Relaxed surfaces of NdNb2O6F (Imma)

Miller indices refer to the conventional cell with roughly a = 7.3 Å, b = 7.5 Å, c = 10.3 Å. A slab's termination, or an adsorbate's site, needn't be the most stable one. Unless it was free, the lattice is the bulk crystal's, which may come from another functional.

A (110) slab (8 F, 16 Nb, 8 Nd and 48 O atoms), relaxed in r2SCAN+rVV10 with the first 26 atoms held:
80
Lattice="10.3273 0 0 0 10.4918 0 0 0 26.0077" pbc="T T F"
Nd 0 0 11.693
Nb 5.164 0 11.693
Nb 2.582 2.623 11.693
Nb 0 5.246 11.693
Nd 5.164 5.246 11.693
Nb 7.746 7.869 11.693
O 3.916 1.379 12.413
O 9.08 6.625 12.413
O 1.248 1.868 12.916
O 6.411 7.114 12.916
O 3.383 3.898 13.004
F 6.383 3.898 13.004
O 9.777 3.898 13.004
F 1.219 9.143 13.004
O 4.613 9.143 13.004
O 8.546 9.143 13.004
O 6.411 0.681 13.091
O 1.248 5.927 13.091
O 9.08 1.17 13.594
O 3.916 6.416 13.594
Nb 0 2.549 14.315
Nd 5.164 2.549 14.315
Nb 2.582 5.172 14.315
Nd 0 7.795 14.315
Nb 5.164 7.795 14.315
Nb 7.746 10.418 14.315
O 1.385 1.353 7.784
F 8.903 4.224 7.758
O 3.475 9.477 7.755
O 6.452 6.635 7.959
O 1.545 7.305 7.98
O 4.158 1.662 8.303
O 9.118 6.893 8.496
Nb 2.547 0.26 8.691
Nb 7.742 5.666 8.785
Nd 0.235 3.034 9.046
O 6.49 3.971 8.961
Nd 4.983 8.269 9.002
Nb 0.421 7.777 9.209
Nb 5.33 2.564 9.372
O 1.16 9.602 9.591
F 9.43 1.547 10.203
F 4.096 6.654 10.219
O 1.982 1.506 10.32
O 9.211 4.714 10.254
O 3.961 10.121 10.268
O 6.138 1.36 10.478
O 4.15 3.447 10.541
O 7.068 6.368 10.498
O 0.878 6.661 10.597
O 9.101 8.676 10.574
O 1.376 3.967 10.913
O 6.33 9.064 10.869
O 1.166 3.976 15.138
O 6.539 9.074 15.094
O 3.937 4.365 15.434
O 6.042 6.38 15.41
O 0.974 1.19 15.53
O 1.904 6.673 15.509
O 9.314 9.593 15.466
O 7.146 1.043 15.688
O 9.125 2.92 15.74
F 4.267 1.002 15.805
F 9.26 6.387 15.788
O 4.047 8.327 15.753
O 6.324 3.439 16.417
Nb 0.166 10.477 16.636
Nb 5.585 5.264 16.799
Nd 10.146 4.772 17.006
O 1.327 9.07 17.046
Nd 5.398 10.007 16.962
Nb 2.578 7.375 17.223
Nb 7.711 2.289 17.317
O 3.954 6.148 17.512
O 9.321 0.887 17.705
O 6.709 5.736 18.028
O 1.289 6.406 18.049
O 6.549 1.196 18.224
F 3.739 8.817 18.25
O 8.638 3.564 18.252

A (110) slab (12 F, 24 Nb, 12 Nd and 72 O atoms), relaxed in r2SCAN+rVV10 with the first 54 atoms held:
120
Lattice="10.3273 0 0 0 10.4918 0 0 0 31.2515" pbc="T T F"
O 3.916 1.379 12.413
O 9.08 6.625 12.413
O 1.248 1.868 12.916
O 6.411 7.114 12.916
O 3.383 3.898 13.004
F 6.383 3.898 13.004
O 9.777 3.898 13.004
F 1.219 9.143 13.004
O 4.613 9.143 13.004
O 8.546 9.143 13.004
O 6.411 0.681 13.091
O 1.248 5.927 13.091
O 9.08 1.17 13.594
O 3.916 6.416 13.594
Nb 0 2.549 14.315
Nd 5.164 2.549 14.315
Nb 2.582 5.172 14.315
Nd 0 7.795 14.315
Nb 5.164 7.795 14.315
Nb 7.746 10.418 14.315
O 1.248 3.928 15.035
O 6.411 9.174 15.035
O 3.916 4.417 15.538
O 9.08 9.663 15.538
O 0.55 1.201 15.626
F 3.944 1.201 15.626
O 6.945 1.201 15.626
O 1.781 6.447 15.626
O 5.714 6.447 15.626
F 9.108 6.447 15.626
O 9.08 3.23 15.713
O 3.916 8.476 15.713
O 6.411 3.719 16.216
O 1.248 8.965 16.216
Nb 7.746 2.475 16.937
Nd 0 5.098 16.937
Nb 5.164 5.098 16.937
Nb 2.582 7.721 16.937
Nb 0 10.344 16.937
Nd 5.164 10.344 16.937
O 9.08 1.231 17.657
O 3.916 6.477 17.657
O 6.411 1.72 18.16
F 1.219 3.75 18.248
O 4.613 3.75 18.248
O 8.546 3.75 18.248
O 1.248 6.966 18.16
O 3.383 8.996 18.248
F 6.383 8.996 18.248
O 9.777 8.996 18.248
O 1.248 0.534 18.335
O 6.411 5.779 18.335
O 3.916 1.023 18.838
O 9.08 6.269 18.838
O 3.224 9.698 7.487
F 8.869 4.264 7.728
O 1.271 1.499 7.768
O 6.402 6.654 7.968
O 2.052 7.283 8.257
O 4.041 1.764 8.375
O 9.267 6.842 8.42
Nb 2.486 0.437 8.604
Nd 4.269 8.035 8.636
Nb 7.713 5.7 8.762
O 6.523 4.026 8.98
Nd 0.131 3.099 9.098
Nb 0.533 7.71 9.178
Nb 5.288 2.654 9.43
O 1.128 9.59 9.468
F 9.345 1.547 10.198
O 3.975 9.906 10.157
O 9.158 4.739 10.258
O 1.908 1.43 10.372
F 4.017 6.688 10.379
O 6.007 1.371 10.465
O 7.117 6.42 10.474
O 9.208 8.632 10.497
O 4.14 3.529 10.589
O 0.839 6.69 10.616
O 1.316 3.939 10.946
O 6.468 9.163 11.023
Nd 0.034 10.466 11.549
Nb 7.816 7.928 11.555
Nb 2.544 2.584 11.735
Nb 5.073 10.373 11.673
Nb 10.207 5.233 11.758
Nd 5.203 5.447 11.838
Nd 0.039 2.2 19.413
Nb 5.043 2.415 19.494
Nb 7.708 5.063 19.517
Nb 10.237 7.766 19.579
Nd 5.198 7.673 19.703
Nb 2.652 10.211 19.696
O 1.305 8.977 20.228
O 6.48 3.708 20.306
O 6.002 0.957 20.635
O 9.303 4.118 20.662
O 1.954 1.227 20.777
O 0.843 6.276 20.787
O 4.044 9.507 20.754
F 9.18 0.959 20.873
O 7.071 6.217 20.88
O 3.994 2.909 20.994
F 4.182 6.1 21.053
O 9.138 8.233 21.095
Nb 0.125 4.993 21.821
O 6.291 8.549 21.784
Nb 5.697 10.429 22.074
Nd 5.295 4.549 22.154
O 1.36 3.622 22.272
Nb 2.549 1.948 22.49
Nb 7.65 7.211 22.648
Nd 9.432 10.104 22.616
O 4.104 0.806 22.831
O 9.205 5.883 22.877
O 7.215 0.364 22.994
O 1.238 0.994 23.283
F 3.705 3.384 23.523
O 6.434 6.149 23.484
O 8.388 8.441 23.765
